Relaxed crystal structures

Be2(SO4)F2 (I-42m), relaxed in r2SCAN:
{"group": "I-42m", "cell": {"a": 8.069, "c": 8.181}, "sites": [["S", "4d", 0, 0.5, 0.25], ["Be", "8g", 0.255, 0, 0.5], ["O", "16j", 0.4289, 0.1326, 0.1482], ["F", "8i", 0.1444, 0.1444, 0.4403]]}

Be2(SO4)F2 (I-42d), relaxed in r2SCAN:
{"group": "I-42d", "cell": {"a": 4.514, "c": 20.909}, "sites": [["S", "4a", 0, 0, 0], ["Be", "8c", 0, 0, 0.3322], ["O", "16e", 0.2328, 0.1365, 0.0396], ["F", "8d", 0.6228, 0.25, 0.125]]}

BePO2F3 (I212121), relaxed in r2SCAN:
{"group": "I2_12_12_1", "cell": {"a": 4.871, "b": 9.269, "c": 10.141}, "sites": [["Be", "4c", 0, 0.25, 0.089], ["F", "4b", 0.25, 0.2841, 0], ["P", "4a", 0.9049, 0, 0.25], ["O", "8d", 0.0657, 0.1108, 0.1783], ["F", "8d", 0.7024, 0.074, 0.3448]]}

BePO2F3 (Ima2), relaxed in r2SCAN:
{"group": "Ima2", "cell": {"a": 10.013, "b": 8.509, "c": 4.581}, "sites": [["Be", "4b", 0.25, 0.1475, 0], ["P", "4a", 0, 0, 0.237], ["O", "8c", 0.1185, 0.0491, 0.0688], ["F", "4b", 0.25, 0.1926, 0.6693], ["F", "8c", 0.0403, 0.6307, 0.9516]]}

Be2P3O6F7 (R32), relaxed in r2SCAN:
{"group": "R32", "cell": {"a": 8.196, "c": 17.755}, "sites": [["F", "3a", 0, 0, 0], ["Be", "6c", 0, 0, 0.0868], ["P", "9e", 0.6389, 0, 0.5], ["O", "18f", 0.2078, 0.1496, 0.1162], ["F", "18f", 0.4501, 0.484, 0.1191]]}
